Relaxed structures from a DFT study of Cu substituting for Al at the Σ3 (112)[1-10] symmetric tilt grain boundary in L12 Al3Sc

They can include metastable forms and reference structures, such as a clean host or a free molecule. Learned potentials proposed many of the starting structures, and made any amorphous part.

A bicrystal and its third vector (Al179CuSc60), relaxed in r2SCAN:
240
Lattice="11.5587 7.0782 0.0067 -11.5587 7.0782 0.0067 0 0.0243 25.555" pbc="T T T"
Sc 0.001 2.245 0.121
Sc 0 9.323 0.121
Al -7.165 4.611 0.349
Al -4.393 4.611 0.349
Al 4.394 4.61 0.355
Al 7.166 4.61 0.355
Al -1.481 4.697 0.41
Al 1.482 4.697 0.416
Al -1.48 11.775 0.423
Al 1.483 11.776 0.417
Sc -2.955 2.21 0.85
Sc 2.957 2.21 0.859
Al -5.779 9.196 0.875
Al 5.78 9.195 0.862
Sc -2.956 9.289 0.865
Sc 2.956 9.288 0.857
Al -10.17 7.022 1.819
Al -1.387 7.022 1.819
Al 1.388 7.021 1.823
Al 10.172 7.021 1.823
Al -7.182 6.943 1.856
Al -4.375 6.943 1.856
Al 4.377 6.942 1.86
Al 7.183 6.942 1.86
Al -2.899 4.569 2.739
Al 2.9 4.569 2.744
Al 2.9 11.647 2.745
Sc -5.779 4.561 2.768
Sc 0.001 4.612 2.776
Sc 5.78 4.561 2.773
Al -2.899 11.647 2.75
Sc 0.001 11.69 2.776
Al -1.422 2.218 3.398
Al 1.427 2.221 3.41
Al -1.426 9.299 3.417
Al 1.424 9.296 3.405
Al -7.223 9.281 3.479
Al -4.334 9.281 3.479
Al 4.336 9.278 3.467
Al 7.224 9.278 3.467
Sc -8.672 6.967 4.348
Al -5.779 6.962 4.347
Sc -2.885 6.967 4.348
Al 0.001 6.978 4.349
Sc 2.886 6.963 4.349
Sc 8.675 6.963 4.349
Al 0 14.056 4.349
Al 5.78 6.956 4.353
Al -7.223 4.611 5.219
Al -4.334 4.611 5.219
Al -1.445 4.621 5.211
Al 1.448 4.619 5.219
Al 4.332 4.604 5.225
Al 7.228 4.604 5.225
Al -1.446 11.697 5.225
Al 1.447 11.7 5.218
Al 2.89 2.25 5.995
Al -2.883 2.25 5.97
Sc -0.001 2.256 5.966
Sc -5.779 9.313 6.009
Al -2.888 9.328 6.002
Sc 0.002 9.334 5.966
Al 2.884 9.328 5.977
Sc 5.78 9.309 5.99
Al 4.329 6.943 6.857
Al 7.231 6.943 6.857
Al -10.123 6.961 6.851
Al -7.23 6.96 6.856
Al -4.327 6.96 6.856
Al -1.434 6.961 6.851
Al 1.446 6.96 6.86
Al 10.114 6.96 6.86
Al -5.778 4.585 7.737
Al 0 4.617 7.736
Al 5.78 4.586 7.73
Al 0.002 11.695 7.736
Sc -2.896 4.607 7.752
Sc 2.9 4.598 7.772
Sc -2.898 11.676 7.779
Sc 2.898 11.685 7.759
Al -1.441 2.24 8.451
Al 1.428 2.241 8.453
Al -7.182 9.319 8.539
Al -4.375 9.319 8.539
Al -1.426 9.319 8.46
Al 1.442 9.318 8.458
Al 4.334 9.286 8.452
Al 7.227 9.286 8.452
Sc -5.779 6.944 9.319
Sc 5.78 6.919 9.337
Al 2.91 6.945 9.376
Al 8.651 6.945 9.376
Al -8.656 6.963 9.355
Al -2.901 6.963 9.355
Sc 0.005 6.986 9.389
Sc -0.003 14.065 9.389
Al -1.499 4.707 10.355
Al 1.499 4.706 10.368
Al -1.498 11.784 10.375
Al 1.501 11.785 10.362
Al 4.398 4.572 10.525
Al 7.162 4.572 10.525
Al -7.196 4.688 10.498
Al -4.361 4.688 10.498
Sc -2.894 2.282 10.816
Sc 2.828 2.274 10.82
Sc -2.826 9.352 10.826
Sc 2.895 9.361 10.823
Al -0.02 2.36 10.918
Cu -5.779 9.257 10.878
Al 5.78 9.317 10.867
Al 0.022 9.438 10.918
Al -10.007 7.047 11.88
Al -1.55 7.047 11.88
Al 1.56 7.05 11.891
Al 4.35 6.979 11.888
Al 7.21 6.979 11.888
Al 10 7.05 11.891
Al -7.208 7.079 11.856
Al -4.349 7.079 11.856
Sc -0.001 4.855 12.909
Sc 0.002 11.933 12.909
Al -7.128 9.625 13.032
Al -4.429 9.625 13.032
Al 4.4 9.581 13.122
Al 7.161 9.581 13.122
Al -1.492 2.406 13.181
Al 1.473 2.401 13.184
Al -1.472 9.48 13.191
Al 1.494 9.484 13.188
Sc -2.958 4.908 13.618
Sc 2.955 4.892 13.627
Al -5.779 5.023 13.594
Al 5.78 5.013 13.645
Sc -2.953 11.97 13.634
Sc 2.96 11.986 13.624
Al -10.174 7.168 14.602
Al -1.383 7.168 14.602
Al 1.392 7.168 14.599
Al 10.169 7.167 14.599
Al -7.186 7.277 14.612
Al -4.371 7.277 14.612
Al 4.376 7.254 14.633
Al 7.184 7.254 14.633
Sc -0.001 2.503 15.543
Al 2.909 2.548 15.489
Al -2.903 2.552 15.505
Al -2.907 9.626 15.495
Sc 0.003 9.582 15.543
Al 2.904 9.63 15.511
Sc 5.78 9.643 15.539
Sc -5.779 9.65 15.51
Al -7.219 4.928 16.219
Al -4.338 4.928 16.219
Al -1.425 4.898 16.167
Al 1.425 4.894 16.176
Al 4.335 4.918 16.236
Al 7.225 4.918 16.236
Al -1.424 11.972 16.183
Al 1.426 11.977 16.174
Al 0.002 0.136 17.115
Sc -8.671 7.236 17.114
Al -5.779 7.244 17.108
Sc -2.887 7.236 17.114
Al 0 7.215 17.115
Sc 2.885 7.234 17.12
Al 5.78 7.237 17.119
Sc 8.675 7.234 17.12
Al -1.445 2.5 17.977
Al 1.451 2.501 17.977
Al -7.222 9.594 17.981
Al -4.335 9.594 17.981
Al -1.45 9.58 17.984
Al 1.447 9.578 17.983
Al 4.335 9.591 17.99
Al 7.226 9.591 17.99
Sc -5.779 4.888 18.749
Al -2.883 4.872 18.736
Sc 0.001 4.863 18.736
Al 2.884 4.87 18.747
Sc 0 11.941 18.736
Al 2.884 11.95 18.743
Sc 5.78 4.885 18.761
Al -2.882 11.948 18.754
Al -10.116 7.235 19.63
Al -1.441 7.235 19.63
Al 1.441 7.234 19.627
Al 4.33 7.248 19.619
Al 7.23 7.248 19.619
Al 10.119 7.234 19.627
Al -7.229 7.251 19.618
Al -4.329 7.251 19.618
Sc -2.891 2.516 20.515
Al 0.002 2.504 20.503
Sc 2.895 2.515 20.518
Al -5.779 9.609 20.508
Sc -2.893 9.594 20.524
Al -0.001 9.582 20.503
Sc 2.893 9.594 20.521
Al 5.78 9.611 20.51
Al -7.228 4.906 21.217
Al -4.329 4.906 21.218
Al -1.433 4.88 21.225
Al 1.433 4.878 21.233
Al 4.331 4.904 21.227
Al 7.229 4.904 21.227
Al -1.432 11.956 21.24
Al 1.434 11.958 21.232
Al -8.655 7.247 22.143
Al -2.902 7.247 22.143
Al 2.903 7.246 22.139
Al 8.657 7.246 22.139
Sc -5.779 7.254 22.097
Sc 5.78 7.252 22.094
Sc 0.001 0.141 22.159
Sc 0 7.219 22.159
Al -1.495 2.427 23.12
Al 1.496 2.428 23.124
Al -1.494 9.506 23.131
Al 1.496 9.506 23.126
Al -7.199 9.54 23.242
Al -4.359 9.54 23.242
Al 4.36 9.54 23.239
Al 7.2 9.54 23.239
Sc -2.882 4.847 23.596
Sc 2.884 4.846 23.604
Al -5.779 4.879 23.637
Al 5.78 4.877 23.644
Sc -2.882 11.924 23.611
Sc 2.884 11.925 23.603
Al 0 4.776 23.699
Al 0.001 11.854 23.699
Al -9.998 7.17 24.671
Al -7.209 7.216 24.672
Al -4.348 7.216 24.672
Al -1.56 7.17 24.671
Al 1.56 7.169 24.663
Al 4.35 7.214 24.665
Al 7.21 7.214 24.665
Al 10 7.169 24.663
